Relaxed structures from a DFT study of CH3CH(CH3)NC(CH2)NCH(CH3)CH3 adsorbed on Si-terminated CoSi2(111)

They can include metastable forms and reference structures, such as a clean host or a free molecule. Learned potentials proposed many of the starting structures, and made any amorphous part.

A slab (C8Co48H16N2Si96), relaxed in rev-vdW-DF2 with the first 72 atoms held:
170
Lattice="13.1029 0 0 -6.5515 11.3475 0 0 0 27.5" pbc="T T F"
Si 4.368 0 6
Si 10.919 0 6
Si 1.092 1.891 6
Si 7.643 1.891 6
Si -2.184 3.783 6
Si 4.368 3.783 6
Si 1.092 5.674 6
Si 7.643 5.674 6
Si -2.184 7.565 6
Si 4.368 7.565 6
Si -5.46 9.456 6
Si 1.092 9.456 6
Co 2.184 0 6.772
Co 8.735 0 6.772
Co -1.092 1.891 6.772
Co 5.46 1.891 6.772
Co 2.184 3.783 6.772
Co 8.735 3.783 6.772
Co -1.092 5.674 6.772
Co 5.459 5.674 6.772
Co -4.368 7.565 6.772
Co 2.184 7.565 6.772
Co -1.092 9.456 6.772
Co 5.459 9.456 6.772
Si 0 0 7.544
Si 6.551 0 7.544
Si 3.276 1.891 7.544
Si 9.827 1.891 7.544
Si 0 3.783 7.544
Si 6.551 3.783 7.544
Si -3.276 5.674 7.544
Si 3.276 5.674 7.544
Si 0 7.565 7.544
Si 6.551 7.565 7.544
Si -3.276 9.456 7.544
Si 3.276 9.456 7.544
Si 2.184 0 9.088
Si 8.735 0 9.088
Si -1.092 1.891 9.088
Si 5.46 1.891 9.088
Si 2.184 3.783 9.088
Si 8.735 3.783 9.088
Si -1.092 5.674 9.088
Si 5.459 5.674 9.088
Si -4.368 7.565 9.088
Si 2.184 7.565 9.088
Si -1.092 9.456 9.088
Si 5.459 9.456 9.088
Co 0 0 9.861
Co 6.551 0 9.861
Co 3.276 1.891 9.861
Co 9.827 1.891 9.861
Co 0 3.783 9.861
Co 6.551 3.783 9.861
Co -3.276 5.674 9.861
Co 3.276 5.674 9.861
Co 0 7.565 9.861
Co 6.551 7.565 9.861
Co -3.276 9.456 9.861
Co 3.276 9.456 9.861
Si 4.368 0 10.633
Si 10.919 0 10.633
Si 1.092 1.891 10.633
Si 7.643 1.891 10.633
Si -2.184 3.783 10.633
Si 4.368 3.783 10.633
Si 1.092 5.674 10.633
Si 7.643 5.674 10.633
Si -2.184 7.565 10.633
Si 4.368 7.565 10.633
Si -5.46 9.456 10.633
Si 1.092 9.456 10.633
Si 6.557 0.011 12.187
Si 3.272 1.891 12.182
Si 9.821 1.888 12.18
Si -0.018 3.781 12.186
Si 6.554 3.782 12.19
Si 3.272 5.673 12.183
Si 9.82 5.667 12.18
Si -0.005 7.565 12.182
Si 6.56 7.553 12.19
Si -3.278 9.457 12.186
Si 3.276 9.45 12.181
Si -6.549 11.346 12.182
Co 4.368 0.003 12.932
Co 1.089 1.894 12.937
Co 4.36 3.781 12.928
Co 1.086 5.672 12.934
Co -2.192 7.562 12.939
Co 4.371 7.562 12.933
Co -5.459 9.456 12.937
Co 1.092 9.457 12.927
Co 4.367 11.341 12.931
Co 7.649 1.903 12.961
Co 10.895 3.776 12.972
Co 7.65 5.662 12.963
Si 2.184 0 13.718
Si 8.739 0.002 13.71
Si 5.457 1.896 13.712
Si 12.006 1.886 13.687
Si 2.174 3.782 13.716
Si -1.101 5.672 13.686
Si 5.458 5.667 13.709
Si 2.182 7.565 13.709
Si 8.736 7.558 13.724
Si 5.467 9.445 13.71
Si -1.089 9.461 13.703
Si 8.728 3.786 13.795
Si 4.368 0.007 15.243
Si 4.338 3.787 15.233
Si 1.103 5.676 15.243
Si 4.363 7.572 15.244
Si 1.109 9.466 15.237
Si 4.39 11.298 15.228
Si 1.103 1.888 15.255
Si 7.653 1.886 15.274
Si 10.893 3.789 15.292
Si 7.661 5.661 15.296
Si -2.187 7.583 15.263
Si -5.449 9.457 15.252
Co 2.193 0.001 16.026
Co 8.755 0.003 16.013
Co 5.452 1.891 16.01
Co 12.01 1.873 15.966
Co 2.175 3.783 16.029
Co -1.096 5.687 15.955
Co 5.442 5.685 16.001
Co -4.361 7.571 16.027
Co 2.189 7.566 16.013
Co 5.474 9.439 16.017
Co -1.079 9.47 15.998
Co 8.713 3.781 16.162
Si 6.462 3.801 16.626
Si 0.014 7.581 16.636
Si 9.885 1.825 16.703
Si 3.277 1.898 16.717
Si -0.018 3.794 16.667
Si 3.271 5.672 16.712
Si 6.555 7.554 16.694
Si -3.258 9.461 16.694
Si 3.282 9.456 16.706
Si -6.547 11.34 16.681
Si 0.005 11.344 16.679
Si -3.301 5.732 16.843
N 9.353 2.975 18.022
H 7.561 1.963 18.348
N 10 5.215 18.554
C 10.314 3.86 18.659
H -1.643 7.683 18.913
C 8.317 2.442 18.992
H -4.182 7.712 19.138
H 7.28 4.362 19.154
H 9.393 0.574 19.329
C -1.677 3.367 19.255
H 11.579 2.296 19.363
H -0.7 6.267 19.445
H -0.946 4.032 19.715
C -2.866 6.085 19.741
C -1.572 6.895 19.68
C 7.644 3.546 19.797
C 8.898 1.368 19.909
C 9.037 7.004 19.972
H 8.103 6.433 20.066
H 6.781 3.122 20.331
H 8.078 0.904 20.478
H 8.332 3.972 20.543
H 9.614 1.792 20.628
H -2.794 5.383 20.589
H -1.395 7.389 20.648
H -3.915 7.585 20.895

A slab (C8Co48H16N2Si96), relaxed in rev-vdW-DF2 with the first 72 atoms held:
170
Lattice="13.1029 0 0 -6.5515 11.3475 0 0 0 27.5" pbc="T T F"
Si 4.368 0 6
Si 10.919 0 6
Si 1.092 1.891 6
Si 7.643 1.891 6
Si -2.184 3.783 6
Si 4.368 3.783 6
Si 1.092 5.674 6
Si 7.643 5.674 6
Si -2.184 7.565 6
Si 4.368 7.565 6
Si -5.46 9.456 6
Si 1.092 9.456 6
Co 2.184 0 6.772
Co 8.735 0 6.772
Co -1.092 1.891 6.772
Co 5.46 1.891 6.772
Co 2.184 3.783 6.772
Co 8.735 3.783 6.772
Co -1.092 5.674 6.772
Co 5.459 5.674 6.772
Co -4.368 7.565 6.772
Co 2.184 7.565 6.772
Co -1.092 9.456 6.772
Co 5.459 9.456 6.772
Si 0 0 7.544
Si 6.551 0 7.544
Si 3.276 1.891 7.544
Si 9.827 1.891 7.544
Si 0 3.783 7.544
Si 6.551 3.783 7.544
Si -3.276 5.674 7.544
Si 3.276 5.674 7.544
Si 0 7.565 7.544
Si 6.551 7.565 7.544
Si -3.276 9.456 7.544
Si 3.276 9.456 7.544
Si 2.184 0 9.088
Si 8.735 0 9.088
Si -1.092 1.891 9.088
Si 5.46 1.891 9.088
Si 2.184 3.783 9.088
Si 8.735 3.783 9.088
Si -1.092 5.674 9.088
Si 5.459 5.674 9.088
Si -4.368 7.565 9.088
Si 2.184 7.565 9.088
Si -1.092 9.456 9.088
Si 5.459 9.456 9.088
Co 0 0 9.861
Co 6.551 0 9.861
Co 3.276 1.891 9.861
Co 9.827 1.891 9.861
Co 0 3.783 9.861
Co 6.551 3.783 9.861
Co -3.276 5.674 9.861
Co 3.276 5.674 9.861
Co 0 7.565 9.861
Co 6.551 7.565 9.861
Co -3.276 9.456 9.861
Co 3.276 9.456 9.861
Si 4.368 0 10.633
Si 10.919 0 10.633
Si 1.092 1.891 10.633
Si 7.643 1.891 10.633
Si -2.184 3.783 10.633
Si 4.368 3.783 10.633
Si 1.092 5.674 10.633
Si 7.643 5.674 10.633
Si -2.184 7.565 10.633
Si 4.368 7.565 10.633
Si -5.46 9.456 10.633
Si 1.092 9.456 10.633
Si 3.278 1.889 12.188
Si 9.812 1.89 12.186
Si -0.004 3.781 12.182
Si 6.546 3.781 12.179
Si -3.274 5.674 12.18
Si 3.279 5.661 12.188
Si -0.002 7.563 12.186
Si 6.549 7.563 12.182
Si 3.27 9.449 12.183
Si -3.27 9.461 12.185
Si -0.008 11.345 12.181
Si 6.547 11.343 12.182
Co 1.086 1.889 12.924
Co 10.915 3.78 12.938
Co 1.091 5.671 12.935
Co 7.644 5.675 12.935
Co -2.184 7.564 12.938
Co 4.365 7.558 12.932
Co -5.458 9.453 12.933
Co 1.085 9.455 12.948
Co 4.361 11.343 12.935
Co 4.37 0.006 12.957
Co 7.621 1.893 12.963
Co 4.375 3.77 12.959
Si 2.178 0.001 13.709
Si 8.729 0 13.688
Si 12.002 1.89 13.708
Si 2.181 3.776 13.709
Si 8.73 3.784 13.694
Si -1.092 5.673 13.72
Si 5.463 5.668 13.718
Si -4.362 7.571 13.715
Si 2.186 7.558 13.715
Si 5.457 9.449 13.709
Si -1.092 9.46 13.728
Si 5.451 1.884 13.782
Si 1.069 1.885 15.226
Si 1.088 5.67 15.248
Si 7.659 5.715 15.235
Si 4.381 7.549 15.245
Si 7.638 9.444 15.243
Si 4.388 11.34 15.243
Si 4.362 0.001 15.278
Si 7.621 1.887 15.267
Si -2.176 3.788 15.254
Si 4.375 3.781 15.272
Si -2.18 7.564 15.251
Si 1.088 9.44 15.268
Co -1.088 1.89 16.018
Co 2.176 3.78 16.006
Co 8.721 3.789 15.982
Co -1.089 5.672 16.028
Co 5.473 5.66 16.027
Co 2.19 7.55 16.019
Co -4.359 7.574 16.022
Co -1.092 9.448 16.034
Co 5.465 9.446 16.014
Co -4.389 11.327 16.006
Co 2.195 11.339 15.957
Co 5.437 1.873 16.146
Si 3.182 1.869 16.619
Si 9.839 1.889 16.638
Si 3.294 9.432 16.646
Si 0.002 3.776 16.712
Si 6.589 3.827 16.717
Si -3.272 5.68 16.689
Si 3.278 5.667 16.687
Si 0.004 7.56 16.71
Si 6.554 7.559 16.712
Si -3.274 9.456 16.714
Si -0.029 11.308 16.748
Si 6.545 11.343 16.711
N 6.099 2.607 18.015
H 4.29 3.577 18.349
N 7.022 0.429 18.408
C 7.146 1.794 18.631
H 0.887 9.791 18.685
C 5.045 3.091 18.992
H 4.092 1.12 19.081
H 3.068 11.085 19.102
C 8.201 2.426 19.213
H 8.195 3.508 19.321
C 0.922 10.692 19.326
H 6.061 4.977 19.411
C 4.385 1.945 19.748
H 9.033 1.886 19.653
C 2.346 10.789 19.877
C 5.573 4.152 19.954
H -1.103 10.343 20.056
H 3.477 2.317 20.247
H 2.642 9.796 20.247
H 5.058 1.545 20.518
H 4.723 4.577 20.509
C -0.088 10.481 20.454
H 8.965 0.141 20.723
H 6.279 3.73 20.684
H 0.186 9.582 21.026
H -0.087 11.335 21.148

A slab (C8Co48H16N2Si96), relaxed in rev-vdW-DF2 with the first 72 atoms held:
170
Lattice="13.1029 0 0 -6.5515 11.3475 0 0 0 27.5" pbc="T T F"
Si 4.368 0 6
Si 10.919 0 6
Si 1.092 1.891 6
Si 7.643 1.891 6
Si -2.184 3.783 6
Si 4.368 3.783 6
Si 1.092 5.674 6
Si 7.643 5.674 6
Si -2.184 7.565 6
Si 4.368 7.565 6
Si -5.46 9.456 6
Si 1.092 9.456 6
Co 2.184 0 6.772
Co 8.735 0 6.772
Co -1.092 1.891 6.772
Co 5.46 1.891 6.772
Co 2.184 3.783 6.772
Co 8.735 3.783 6.772
Co -1.092 5.674 6.772
Co 5.459 5.674 6.772
Co -4.368 7.565 6.772
Co 2.184 7.565 6.772
Co -1.092 9.456 6.772
Co 5.459 9.456 6.772
Si 0 0 7.544
Si 6.551 0 7.544
Si 3.276 1.891 7.544
Si 9.827 1.891 7.544
Si 0 3.783 7.544
Si 6.551 3.783 7.544
Si -3.276 5.674 7.544
Si 3.276 5.674 7.544
Si 0 7.565 7.544
Si 6.551 7.565 7.544
Si -3.276 9.456 7.544
Si 3.276 9.456 7.544
Si 2.184 0 9.088
Si 8.735 0 9.088
Si -1.092 1.891 9.088
Si 5.46 1.891 9.088
Si 2.184 3.783 9.088
Si 8.735 3.783 9.088
Si -1.092 5.674 9.088
Si 5.459 5.674 9.088
Si -4.368 7.565 9.088
Si 2.184 7.565 9.088
Si -1.092 9.456 9.088
Si 5.459 9.456 9.088
Co 0 0 9.861
Co 6.551 0 9.861
Co 3.276 1.891 9.861
Co 9.827 1.891 9.861
Co 0 3.783 9.861
Co 6.551 3.783 9.861
Co -3.276 5.674 9.861
Co 3.276 5.674 9.861
Co 0 7.565 9.861
Co 6.551 7.565 9.861
Co -3.276 9.456 9.861
Co 3.276 9.456 9.861
Si 4.368 0 10.633
Si 10.919 0 10.633
Si 1.092 1.891 10.633
Si 7.643 1.891 10.633
Si -2.184 3.783 10.633
Si 4.368 3.783 10.633
Si 1.092 5.674 10.633
Si 7.643 5.674 10.633
Si -2.184 7.565 10.633
Si 4.368 7.565 10.633
Si -5.46 9.456 10.633
Si 1.092 9.456 10.633
Si 6.545 0.004 12.181
Si 3.274 1.898 12.182
Si 9.836 1.876 12.187
Si 0.001 3.777 12.183
Si 6.549 3.785 12.183
Si 3.286 5.688 12.185
Si 9.825 5.664 12.183
Si -0.006 7.558 12.18
Si 6.546 7.562 12.176
Si -3.303 9.454 12.188
Si 3.283 9.455 12.183
Si 6.549 11.345 12.175
Co 4.357 0 12.933
Co 1.09 1.888 12.945
Co 7.644 1.894 12.928
Co 4.368 3.79 12.939
Co 10.921 3.773 12.935
Co 1.094 5.67 12.927
Co 7.64 5.674 12.946
Co -2.194 7.561 12.934
Co 1.087 9.455 12.915
Co 4.381 7.578 12.97
Co 7.607 9.453 12.984
Co 4.382 11.333 12.964
Si -1.085 1.882 13.723
Si 5.461 1.896 13.71
Si 2.189 3.791 13.712
Si 8.743 3.774 13.71
Si -1.09 5.665 13.707
Si 5.464 5.681 13.726
Si 2.182 7.567 13.69
Si 8.722 7.566 13.688
Si -1.107 9.455 13.694
Si -4.38 11.343 13.688
Si 2.184 11.343 13.685
Si 5.451 9.455 13.806
Si 4.392 0.013 15.243
Si 7.639 1.898 15.241
Si -2.172 3.771 15.247
Si 1.09 5.671 15.239
Si -2.157 7.552 15.24
Si 1.044 9.458 15.205
Si 10.917 0.004 15.28
Si 1.106 1.921 15.257
Si 4.377 3.79 15.251
Si 7.657 5.645 15.258
Si 4.368 7.562 15.29
Si 7.58 9.459 15.315
Co 2.198 0.011 15.957
Co 8.709 -0.001 15.967
Co -1.079 1.885 16.027
Co 5.465 1.9 16.019
Co 2.197 3.801 16.018
Co 8.751 3.764 16.017
Co -1.084 5.661 16.015
Co 5.473 5.672 16.032
Co -4.356 7.555 15.958
Co 2.158 7.569 15.974
Co -1.092 9.455 16.003
Co 5.416 9.46 16.227
Si -3.26 9.451 16.59
Si 3.171 9.46 16.608
Si 3.286 1.905 16.676
Si 9.83 1.87 16.69
Si 0.014 3.782 16.704
Si 6.566 3.779 16.707
Si -3.261 5.661 16.662
Si 3.275 5.694 16.689
Si -0.005 7.565 16.698
Si -0.003 11.345 16.696
Si 0.071 0.069 16.8
Si 6.612 7.495 16.804
C 6.018 9.441 18.162
C 4.521 9.487 18.184
N 6.649 8.181 18.424
N 6.683 10.677 18.397
H 4.094 8.579 18.629
H 4.147 10.415 18.64
H 1.15 1.754 19.077
H 7.661 5.733 19.054
H -3.751 11.182 19.22
H 8.86 7.007 19.401
H 5.127 6.204 19.599
C 7.914 6.559 19.74
H -4.29 9.548 19.663
C -5.865 11.072 19.7
H -0.478 1.57 19.78
C 6.794 7.594 19.769
C 0.567 1.239 19.859
C -4.414 10.616 19.892
C 5.493 6.976 20.296
H 4.703 7.727 20.434
H 7.092 8.409 20.452
H 6.603 10.59 20.469
H 8.064 6.128 20.741
H 0.969 1.553 20.833
H -4.09 10.793 20.93
H 5.671 6.504 21.274

A slab (C8Co48H16N2Si96), relaxed in rev-vdW-DF2 with the first 72 atoms held:
170
Lattice="13.1029 0 0 -6.5515 11.3475 0 0 0 27.5" pbc="T T F"
Si 4.368 0 6
Si 10.919 0 6
Si 1.092 1.891 6
Si 7.643 1.891 6
Si -2.184 3.783 6
Si 4.368 3.783 6
Si 1.092 5.674 6
Si 7.643 5.674 6
Si -2.184 7.565 6
Si 4.368 7.565 6
Si -5.46 9.456 6
Si 1.092 9.456 6
Co 2.184 0 6.772
Co 8.735 0 6.772
Co -1.092 1.891 6.772
Co 5.46 1.891 6.772
Co 2.184 3.783 6.772
Co 8.735 3.783 6.772
Co -1.092 5.674 6.772
Co 5.459 5.674 6.772
Co -4.368 7.565 6.772
Co 2.184 7.565 6.772
Co -1.092 9.456 6.772
Co 5.459 9.456 6.772
Si 0 0 7.544
Si 6.551 0 7.544
Si 3.276 1.891 7.544
Si 9.827 1.891 7.544
Si 0 3.783 7.544
Si 6.551 3.783 7.544
Si -3.276 5.674 7.544
Si 3.276 5.674 7.544
Si 0 7.565 7.544
Si 6.551 7.565 7.544
Si -3.276 9.456 7.544
Si 3.276 9.456 7.544
Si 2.184 0 9.088
Si 8.735 0 9.088
Si -1.092 1.891 9.088
Si 5.46 1.891 9.088
Si 2.184 3.783 9.088
Si 8.735 3.783 9.088
Si -1.092 5.674 9.088
Si 5.459 5.674 9.088
Si -4.368 7.565 9.088
Si 2.184 7.565 9.088
Si -1.092 9.456 9.088
Si 5.459 9.456 9.088
Co 0 0 9.861
Co 6.551 0 9.861
Co 3.276 1.891 9.861
Co 9.827 1.891 9.861
Co 0 3.783 9.861
Co 6.551 3.783 9.861
Co -3.276 5.674 9.861
Co 3.276 5.674 9.861
Co 0 7.565 9.861
Co 6.551 7.565 9.861
Co -3.276 9.456 9.861
Co 3.276 9.456 9.861
Si 4.368 0 10.633
Si 10.919 0 10.633
Si 1.092 1.891 10.633
Si 7.643 1.891 10.633
Si -2.184 3.783 10.633
Si 4.368 3.783 10.633
Si 1.092 5.674 10.633
Si 7.643 5.674 10.633
Si -2.184 7.565 10.633
Si 4.368 7.565 10.633
Si -5.46 9.456 10.633
Si 1.092 9.456 10.633
Si 6.545 0.001 12.185
Si 3.27 1.891 12.176
Si 9.825 1.888 12.185
Si 0.003 3.777 12.175
Si 6.551 3.78 12.186
Si -3.27 5.669 12.185
Si 3.27 5.664 12.171
Si -0.002 7.564 12.186
Si 6.547 7.558 12.184
Si 3.272 9.448 12.184
Si -3.278 9.454 12.185
Si 6.546 11.337 12.182
Co 4.363 0.001 12.949
Co 1.082 1.873 12.943
Co 7.639 1.89 12.943
Co -2.181 3.778 12.949
Co 4.377 3.78 12.95
Co 7.65 5.669 12.935
Co -2.183 7.563 12.943
Co 4.363 7.558 12.948
Co 7.639 9.449 12.941
Co 1.086 9.458 12.934
Co 4.364 11.341 12.94
Co 1.085 5.681 12.95
Si 2.183 -0.001 13.706
Si -1.091 1.89 13.705
Si 5.449 1.89 13.711
Si 2.181 3.777 13.667
Si 8.732 3.78 13.712
Si -1.089 5.665 13.709
Si 5.459 5.67 13.697
Si 2.182 7.562 13.701
Si 8.735 7.561 13.713
Si -1.091 9.452 13.713
Si 5.459 9.456 13.712
Si 2.181 11.345 13.71
Si 7.654 5.676 15.248
Si 1.093 9.463 15.246
Si 1.097 1.893 15.272
Si 7.64 1.885 15.254
Si 4.35 3.788 15.288
Si 10.897 3.778 15.265
Si 1.101 5.662 15.288
Si -2.191 7.564 15.254
Si 4.376 7.578 15.266
Si 7.643 9.446 15.253
Si -2.176 11.325 15.265
Si 4.362 11.343 15.251
Co 8.734 0 16.015
Co 5.447 1.872 16.005
Co 11.998 1.894 15.995
Co 2.175 3.772 15.964
Co 8.718 3.775 16.017
Co -1.11 5.66 16.001
Co 5.473 5.683 15.98
Co -4.365 7.564 16.021
Co 2.188 7.575 15.989
Co -1.087 9.439 16.018
Co 5.464 9.465 16.017
Co -4.357 11.329 15.996
Si 0.002 0.007 16.665
Si 9.816 1.887 16.69
Si 6.54 3.779 16.657
Si 9.81 5.667 16.691
Si 0.007 7.556 16.652
Si 6.552 7.566 16.688
Si -3.27 9.445 16.701
Si 3.276 9.457 16.69
Si 0.007 11.33 16.684
Si 3.254 1.891 16.772
Si 0.008 3.781 16.767
Si 3.295 5.699 16.751
C 2.153 3.753 18.054
N 2.836 2.492 18.344
N 0.721 3.804 18.351
C 2.963 4.989 18.502
H 3.91 4.712 18.989
H -1.886 3.462 19.149
H 2.412 5.686 19.144
H 4.7 0.654 19.184
H -1.004 5.803 19.278
H 2.238 0.05 19.524
H -0.887 2.076 19.636
H 5.264 2.3 19.557
C 3.102 2.03 19.714
C 0.145 4.007 19.692
C 4.539 1.524 19.842
C -1.1 3.132 19.85
H 0.634 6.15 19.871
H 1.069 1.29 20.024
C -0.222 5.47 19.978
C 2.105 0.95 20.145
H 2.986 2.915 20.369
H 0.908 3.683 20.422
H 4.744 1.206 20.875
H -1.505 3.218 20.869
H -0.61 5.57 21.003
H 2.263 0.671 21.198
